Relaxed structures: Pm-3m NbIr3(111) on R-3m Sb(0001)

4 cells of NbIr3(111) on 7 of Sb(0001), with [1-10] along [41-50]; the film is strained by +4.2% and +4.2% in the plane and −1.7% along its normal. The learned potential PET-MAD placed the film on the substrate, for up to three pairs of terminations. DFT then relaxed up to 6 Å on each side of the interface, with the rest of the substrate held and the rest of the film rigid, and the same atoms of each slab alone.

The interface (72 Ir, 24 Nb and 56 Sb atoms), relaxed in r2SCAN+rVV10:
152
Lattice="-2.1648 11.2488 0 -8.6593 -7.4992 0 0 0 40.32" pbc="T T F"
Sb -8.659 -7.494 7.149
Sb -6.494 -3.744 7.149
Sb -8.659 0.005 7.149
Sb -4.329 0.005 7.149
Sb -6.494 3.755 7.149
Sb -2.164 3.755 7.149
Sb -4.329 7.504 7.149
Sb -8.656 -2.495 8.651
Sb -4.327 -2.495 8.651
Sb -6.492 1.255 8.651
Sb -2.162 1.255 8.651
Sb -8.656 5.004 8.651
Sb -4.327 5.004 8.651
Sb -2.162 8.754 8.651
Sb -8.654 -4.996 10.971
Sb -6.49 -1.246 10.971
Sb -2.16 -1.246 10.971
Sb -8.654 2.503 10.971
Sb -4.325 2.503 10.971
Sb -6.49 6.253 10.971
Sb -2.16 6.253 10.971
Sb -6.495 -3.75 12.46
Sb -8.659 0 12.46
Sb -4.33 0 12.46
Sb 0 0 12.46
Sb -6.495 3.75 12.46
Sb -2.165 3.75 12.46
Sb -4.33 7.499 12.46
Sb -8.659 -2.5 14.722
Sb -4.33 -2.5 14.722
Sb -6.495 1.25 14.722
Sb -2.165 1.25 14.722
Sb -8.659 5 14.722
Sb -4.33 5 14.722
Sb -2.165 8.749 14.722
Sb -8.644 -4.99 16.241
Sb -6.47 -1.263 16.274
Sb -2.134 -1.219 16.259
Sb -4.345 2.437 16.259
Sb -6.501 6.188 16.251
Sb -2.183 6.255 16.252
Sb -8.636 2.593 16.393
Sb -4.312 7.53 18.201
Sb -4.29 -0.156 18.41
Sb -0.128 0.085 18.369
Sb -6.39 3.598 18.39
Sb -2.134 3.814 18.385
Sb -6.51 -4.027 18.51
Sb -8.7 0.086 18.456
Sb -8.578 -2.497 19.773
Sb -2.324 8.879 19.849
Sb -4.303 -2.855 20.035
Sb -6.427 1.045 20.061
Sb -8.569 4.499 20.083
Sb -3.9 5.437 20.078
Sb -2.516 1.486 20.197
Nb -7.962 -5.09 22.341
Ir -5.83 -3.226 22.303
Ir -8.543 -2.342 22.307
Ir -6.355 -0.449 22.311
Nb -9.06 0.471 22.301
Ir -1.459 0.469 22.319
Ir -4.191 1.43 22.279
Ir -6.882 2.379 22.307
Ir -9.579 3.309 22.266
Ir -2.02 3.279 22.297
Ir -7.426 5.212 22.315
Ir -2.565 6.107 22.286
Ir -5.288 7.053 22.256
Ir -3.095 8.962 22.302
Nb -3.619 -1.33 22.353
Nb -4.816 4.21 22.366
Ir -8.483 -6.663 24.435
Ir -6.376 -4.826 24.44
Ir -9.05 -3.905 24.449
Ir -4.165 -2.92 24.421
Nb -6.895 -2.003 24.392
Ir -9.594 -1.044 24.431
Ir -7.471 0.797 24.437
Ir -10.098 1.711 24.426
Nb -2.561 1.749 24.37
Nb -7.989 3.624 24.377
Ir -3.133 4.542 24.433
Nb -3.648 7.353 24.357
Ir -2.025 -1.095 24.455
Ir -4.718 -0.144 24.456
Ir -5.251 2.664 24.483
Ir -5.796 5.501 24.45
Ir -2.024 7.682 26.649
Ir -7.431 -3.57 26.652
Ir -5.257 -1.704 26.651
Ir -7.972 -0.757 26.652
Ir -3.096 0.175 26.657
Nb -5.81 1.118 26.703
Ir -8.508 2.048 26.653
Ir -0.934 2.045 26.653
Ir -3.638 2.997 26.657
Ir -6.348 3.932 26.653
Ir -9.052 4.867 26.656
Nb -1.485 4.869 26.701
Ir -4.177 5.8 26.651
Nb -6.889 6.747 26.708
Ir -4.728 8.613 26.652
Nb -2.557 10.497 26.701
Nb -7.97 -5.135 28.842
Ir -5.805 -3.259 28.842
Ir -8.511 -2.323 28.842
Nb -3.641 -1.385 28.842
Ir -6.347 -0.448 28.843
Nb -9.053 0.49 28.842
Ir -1.475 0.491 28.842
Ir -4.182 1.426 28.842
Ir -6.887 2.366 28.842
Ir -9.594 3.301 28.842
Ir -2.017 3.302 28.843
Nb -4.723 4.239 28.842
Ir -7.429 5.176 28.843
Ir -2.558 6.115 28.842
Ir -5.264 7.051 28.842
Ir -3.1 8.926 28.843
Ir -8.515 -6.705 31.071
Ir -6.338 -4.822 31.07
Ir -9.058 -3.881 31.072
Ir -4.186 -2.955 31.071
Nb -6.895 -2.007 31.112
Ir -9.598 -1.081 31.071
Ir -2.009 -1.072 31.07
Ir -4.729 -0.132 31.072
Ir -7.42 0.803 31.07
Ir -10.14 1.743 31.072
Nb -2.565 1.743 31.112
Ir -5.268 2.669 31.071
Nb -7.977 3.618 31.112
Ir -3.091 4.552 31.07
Ir -5.811 5.493 31.072
Nb -3.647 7.367 31.112
Ir -7.404 -3.514 33.2
Ir -5.33 -1.716 33.2
Ir -7.931 -0.811 33.201
Ir -3.075 0.235 33.2
Nb -5.803 1.115 33.182
Ir -1 2.034 33.2
Ir -8.487 2.11 33.2
Ir -3.601 2.939 33.201
Ir -6.413 3.909 33.2
Ir -9.013 4.814 33.201
Nb -1.474 4.864 33.182
Ir -4.157 5.86 33.2
Nb -6.886 6.739 33.182
Ir -2.083 7.658 33.2
Ir -4.683 8.563 33.201
Nb -2.556 10.488 33.182

The strained slab of Pm-3m NbIr3(111) alone (72 Ir and 24 Nb atoms), relaxed in r2SCAN+rVV10:
96
Lattice="-2.1648 11.2488 0 -8.6593 -7.4992 0 0 0 24" pbc="T T F"
Nb -7.944 -5.147 6.587
Ir -5.82 -3.232 6.577
Ir -8.429 -2.329 6.577
Nb -3.615 -1.397 6.587
Ir -6.345 -0.532 6.576
Nb -9.027 0.478 6.587
Ir -1.49 0.517 6.577
Ir -4.099 1.421 6.577
Ir -6.903 2.392 6.577
Ir -2.016 3.218 6.576
Ir -9.511 3.296 6.577
Nb -4.697 4.227 6.587
Ir -7.428 5.093 6.576
Ir -2.573 6.142 6.577
Ir -5.181 7.045 6.577
Ir -3.098 8.842 6.576
Nb -6.868 -2.037 8.638
Nb -2.538 1.713 8.638
Nb -7.95 3.587 8.638
Nb -3.62 7.337 8.638
Ir -8.484 -6.706 8.688
Ir -6.342 -4.851 8.687
Ir -9.02 -3.923 8.687
Ir -4.154 -2.956 8.688
Ir -9.566 -1.081 8.688
Ir -2.012 -1.101 8.687
Ir -4.69 -0.173 8.687
Ir -7.424 0.773 8.687
Ir -10.102 1.701 8.687
Ir -5.237 2.668 8.688
Ir -3.095 4.523 8.687
Ir -5.773 5.451 8.687
Ir -7.409 -3.604 10.903
Ir -5.227 -1.718 10.904
Ir -7.958 -0.772 10.904
Ir -3.08 0.146 10.903
Nb -5.783 1.097 10.93
Ir -8.492 2.021 10.903
Ir -0.898 2.031 10.904
Ir -3.628 2.977 10.904
Ir -6.31 3.906 10.904
Nb -1.453 4.846 10.93
Ir -9.04 4.852 10.904
Ir -4.162 5.77 10.903
Nb -6.865 6.721 10.93
Ir -1.98 7.656 10.904
Ir -4.711 8.602 10.904
Nb -2.536 10.47 10.93
Nb -7.948 -5.159 13.091
Ir -5.783 -3.283 13.091
Ir -8.489 -2.347 13.091
Nb -3.619 -1.409 13.091
Ir -6.325 -0.472 13.091
Nb -9.031 0.466 13.091
Ir -1.453 0.467 13.091
Ir -4.16 1.403 13.091
Ir -6.865 2.342 13.091
Ir -9.572 3.277 13.091
Ir -1.995 3.278 13.091
Nb -4.701 4.215 13.091
Ir -7.407 5.153 13.091
Ir -2.535 6.091 13.091
Ir -5.242 7.027 13.091
Ir -3.078 8.902 13.091
Ir -8.493 -6.729 15.32
Ir -6.316 -4.846 15.319
Ir -9.036 -3.905 15.321
Ir -4.163 -2.979 15.32
Ir -9.576 -1.104 15.32
Ir -1.986 -1.096 15.319
Ir -4.706 -0.155 15.321
Ir -7.398 0.779 15.319
Ir -10.118 1.719 15.321
Ir -5.246 2.645 15.32
Ir -3.069 4.528 15.319
Ir -5.789 5.469 15.321
Nb -6.872 -2.031 15.361
Nb -2.543 1.719 15.361
Nb -7.955 3.594 15.361
Nb -3.625 7.343 15.361
Ir -7.382 -3.538 17.449
Ir -5.308 -1.74 17.449
Ir -7.909 -0.835 17.45
Ir -3.053 0.212 17.449
Nb -5.781 1.091 17.431
Ir -0.978 2.01 17.449
Ir -8.465 2.086 17.449
Ir -3.579 2.915 17.45
Ir -6.391 3.885 17.449
Ir -8.991 4.79 17.45
Nb -1.452 4.84 17.431
Ir -4.135 5.836 17.449
Nb -6.864 6.715 17.431
Ir -2.061 7.634 17.449
Ir -4.661 8.539 17.45
Nb -2.534 10.465 17.431
